Relaxed structures from a DFT study of these cases:
- W on Ga's site with added H near the interface of amorphous SiO2 on amorphous InGaZnO4
- W on Ga's site near the interface of amorphous SiO2 on amorphous InGaZnO4

They can include metastable forms and reference structures, such as a clean host or a free molecule. Learned potentials proposed many of the starting structures, and made any amorphous part.

A periodic cell (Ga20In20O150Si35Zn20), relaxed in r2SCAN:
245
Lattice="11 0 0 0 11 0 0 0 26.3236" pbc="T T T"
O 4.723 10.253 0.101
O 7.675 10.052 0.223
Si 9.342 10.054 0.18
O 6.72 1.859 0.347
O 1.599 7.391 0.53
O 9.917 0.529 0.606
Zn 8.76 2.122 0.616
O 4.596 3.665 0.571
Zn 0.473 5.716 0.595
O 1.998 2.383 0.688
O 1.983 10.306 0.716
Ga 6.237 0.148 0.754
In 5.413 5.759 0.96
O 9.563 5.966 1.007
O 6.693 7.434 1.148
O 10.009 8.979 1.192
In 0.874 0.8 1.614
Zn 2.927 3.654 1.985
In 8.66 7.5 1.959
Ga 1 8.597 1.952
O 9.05 3.201 2.167
O 1.076 4.691 2.201
O 6.108 10.825 2.515
O 4.33 5.463 2.683
O 2.725 8.515 2.839
Zn 4.637 9.469 2.788
Ga 10.675 3.632 2.876
O 6.06 2.894 3.14
O 10.969 7.408 3.087
O 0.654 10.212 3.096
O 0.433 1.995 3.244
O 3.577 0.013 3.339
Zn 7.881 2.52 3.537
O 3.352 2.854 3.659
Zn 3.691 7.044 3.729
O 8.197 8.576 3.674
Ga 5.519 4.526 3.799
O 7.03 5.642 3.907
Zn 7.445 10.327 3.881
In 5.028 1.305 4.01
Zn 0.826 5.87 3.966
Ga 2.248 10.046 4.094
O 8.606 0.859 4.248
O 5.167 8.261 4.274
O 10.375 4.502 4.521
In 10.665 0.683 4.736
In 10.005 8.205 4.784
O 2.46 6.173 4.942
Zn 6.862 7.428 4.867
Ga 2.595 2.28 5.198
O 6.21 10.979 5.281
O 1.75 0.647 5.402
In 8.407 4.961 5.39
O 4.845 4.686 5.508
O 7.317 3.168 5.586
O 2.603 9.106 5.629
O 8.634 6.978 5.836
O 10.579 9.875 5.76
Zn 5.077 9.404 5.944
O 4.284 1.943 5.988
O 0.247 6.997 6.072
O 1.877 3.619 6.333
Ga 3.195 5.017 6.29
In 7.914 1.24 6.386
O 10.102 1.894 6.376
Zn 10.878 3.68 6.426
Ga 1.961 7.581 6.451
Ga 5.652 3.525 6.752
O 6.244 7.999 6.908
O 9.445 4.802 7.301
In 2.033 10.508 7.264
O 3.224 6.511 7.392
Ga 10.054 6.635 7.485
O 4.249 10.171 7.54
O 8.171 10.505 7.511
O 6.175 1.885 7.632
Zn 10.041 9.829 7.625
Ga 4.539 0.988 7.688
O 6.554 4.924 7.733
O 4.002 3.979 7.929
Ga 7.534 8.811 7.946
Zn 5.343 6.649 8.05
O 1.568 8.603 8.094
O 2.759 1.302 8.257
O 9.254 8.115 8.277
Zn 10.359 1.663 8.42
O 8.501 2.26 8.53
Ga 2.414 3.09 8.472
O 0.322 10.993 8.455
Ga 7.947 4.065 8.661
O 0.444 6.122 8.719
O 0.566 3.253 8.796
Ga 6.84 1.511 9.438
In 2.291 7.045 9.389
O 4.395 7.672 9.483
O 5.079 0.726 9.611
Ga 10.805 4.71 9.685
O 6.899 9.11 9.662
Zn 4.9 4.251 9.829
In 4.814 9.649 9.8
O 8.97 4.944 9.939
Zn 0.869 9.677 9.969
O 6.626 3.297 10.052
O 3.164 3.094 10.277
O 2.768 10.11 10.515
O 3.438 5.641 10.582
O 6.241 5.999 10.565
In 3.105 1.121 10.824
O 7.614 0.736 10.927
O 10.348 10.44 10.932
In 8.395 9.723 10.967
O 1.352 8.05 11.068
Ga 7.946 5.878 11.226
Ga 4.769 6.803 11.287
O 0.539 5.016 11.352
O 9.857 2.503 11.504
Zn 2.378 4.313 11.557
O 8.975 7.335 11.678
In 7.799 2.614 11.909
Ga 10.722 0.938 12
O 4.788 8.555 12.027
O 1.463 1.583 12.184
O 4.169 0.334 12.401
In 0.186 6.963 12.398
O 7.717 4.63 12.586
In 2.768 9.132 12.649
Zn 10.592 3.889 12.664
O 5.785 2.511 12.818
O 7.58 9.54 12.876
O 4.536 5.782 13.072
O 2.207 6.997 13.397
O 9.969 0.07 13.514
Si 4.971 1.214 13.496
O 2.401 4.294 13.502
Zn 8.508 7.921 13.542
Ga 5.773 9.231 13.571
In 5.976 4.37 13.724
O 10.245 5.545 13.68
O 10.389 8.403 13.758
O 1.393 10.137 13.809
Zn 7.974 0.212 13.897
Si 3.09 5.738 13.911
O 6.042 0.12 14.067
O 8.278 2.127 14.068
In 1.974 2.193 14.237
O 10.895 2.73 14.196
Si 10.869 9.879 14.224
O 6.639 7.678 14.325
O 4.1 9.221 14.542
O 3.987 1.887 14.552
Si 9.514 2.57 15.042
Si 9.771 5.481 15.223
O 6.35 5.227 15.478
O 3.428 5.727 15.498
O 8.629 6.634 15.458
O 9.135 4.048 15.607
Si 6.975 6.687 15.582
O 10.403 10.021 15.79
O 0.06 5.739 16.148
Si 4.008 9.629 16.124
O 1.713 1.967 16.239
O 9.714 1.548 16.275
O 5.378 10.384 16.504
O 2.733 10.52 16.527
O 7.907 10.748 16.514
Si 9.515 0.005 16.713
O 4.378 3.695 16.898
Si 3.6 5.103 16.987
O 6.557 7.378 16.973
O 4.053 8.319 17.075
Si 6.519 0.146 17.299
Si 2.378 0.947 17.253
O 6.24 1.748 17.291
O 2.11 4.924 17.619
Si 0.603 5.514 17.637
Si 5.192 7.47 17.847
Si 4.918 2.522 17.866
O 3.735 1.444 18.022
O 4.489 6.022 17.997
O 0.608 6.99 18.31
O 9.9 10.742 18.25
O 1.342 0.687 18.477
O 10.607 4.551 18.487
O 6.548 10.627 18.842
Si 10.896 0.649 19.154
O 5.722 8.119 19.25
O 10.111 2.061 19.272
O 5.343 3.159 19.306
O 2.638 8.086 19.636
Si 10.361 3.57 19.745
Si 1.185 7.376 19.749
Si 5.892 9.609 19.91
O 4.368 9.971 20.349
O 3.14 4.03 20.418
O 0.195 8.398 20.515
O 0.101 0.026 20.627
Si 4.725 3.86 20.611
O 1.353 6.03 20.619
O 0.672 3.506 20.677
O 9.124 4.1 20.681
O 5.296 5.362 20.866
Si 3.358 8.834 20.884
Si 1.789 4.561 21.094
O 6.729 9.675 21.289
Si 0.61 9.706 21.388
O 2.201 9.617 21.701
O 4.077 7.663 21.776
O 4.993 2.963 21.934
Si 5.024 6.386 22.09
Si 8.824 3.948 22.262
O 7.537 3.025 22.529
O 6.481 6.935 22.489
O 1.924 4.643 22.696
O 6.105 0.798 22.839
O 10.905 9.701 22.823
Si 6.797 10.333 22.785
O 8.91 8.02 22.922
Si 6.104 2.399 22.957
O 10.146 3.379 22.993
O 8.56 5.387 23.02
O 8.388 10.593 23.055
O 4.371 5.503 23.317
Si 7.869 6.849 23.266
Si 9.463 9.462 23.449
Si 2.928 4.99 23.893
O 6.171 9.376 23.909
O 5.727 2.848 24.478
Si 10.556 3.36 24.56
O 2.371 6.268 24.731
O 0.72 2.25 24.754
O 2.956 3.62 24.785
O 7.609 6.87 24.875
O 9.715 9.515 25.037
O 2.98 0.848 25.122
O 2.88 9 25.06
O 10.895 4.833 25.19
O 9.131 3.063 25.324
Si 2.221 2.292 25.395
In 8.701 5.188 25.668
Si 2.789 7.495 25.708
In 6.217 8.413 25.676
Si 3.135 10.397 25.893
Si 5.894 3.168 26.06
O 4.351 7.208 26.158
O 6.833 4.502 26.284
